Relaxed surfaces of AlIr2Mg2 (I4/mmm)

Miller indices refer to the conventional cell with roughly a = 3.1 Å, c = 16.1 Å. A slab's termination, or an adsorbate's site, needn't be the most stable one. Unless it was free, the lattice is the bulk crystal's, which may come from another functional.

A (001) slab (AlIr2Mg2), relaxed in RPBE:
5
Lattice="3.0822 0 0 0 3.0822 0 0 0 20.4759" pbc="T T F"
Mg 0 0 7.197
Ir 1.541 1.541 8.754
Al 0 0 10.238
Ir 1.541 1.541 11.722
Mg 0 0 13.279

A (001) slab with CO added as an adsorbate (Al4CIr8Mg8O), relaxed in RPBE with the first 12 atoms held:
22
Lattice="6.1644 0 0 0 6.1644 0 0 0 20.4759" pbc="T T F"
Mg 0 0 5.947
Mg 3.082 0 5.947
Mg 0 3.082 5.947
Mg 3.082 3.082 5.947
Ir 1.541 1.541 7.504
Ir 4.623 1.541 7.504
Ir 1.541 4.623 7.504
Ir 4.623 4.623 7.504
Al 0 0 8.988
Al 3.082 0 8.988
Al 0 3.082 8.988
Al 3.082 3.082 8.988
Ir 1.534 1.534 10.469
Ir 4.63 1.534 10.469
Ir 1.534 4.63 10.469
Ir 4.63 4.63 10.469
Mg 3.082 0 12.028
Mg 0 3.083 12.028
Mg 3.082 3.082 12.013
Mg 0 0 12.097
C 0 6.145 14.375
O 0 6.133 15.53

A (001) slab with CO added as an adsorbate (Al4CIr8Mg8O), relaxed in RPBE with the first 12 atoms held:
22
Lattice="6.1644 0 0 0 6.1644 0 0 0 20.4759" pbc="T T F"
Mg 0 0 5.947
Mg 3.082 0 5.947
Mg 0 3.082 5.947
Mg 3.082 3.082 5.947
Ir 1.541 1.541 7.504
Ir 4.623 1.541 7.504
Ir 1.541 4.623 7.504
Ir 4.623 4.623 7.504
Al 0 0 8.988
Al 3.082 0 8.988
Al 0 3.082 8.988
Al 3.082 3.082 8.988
Ir 4.627 1.544 10.456
Ir 1.539 4.621 10.455
Ir 4.62 4.626 10.468
Ir 1.505 1.577 10.586
Mg 3.151 3.133 12.047
Mg 6.115 6.094 12.046
Mg 6.111 3.137 12.111
Mg 3.127 6.118 12.116
C 1.656 1.428 12.662
O 0.999 2.106 13.549
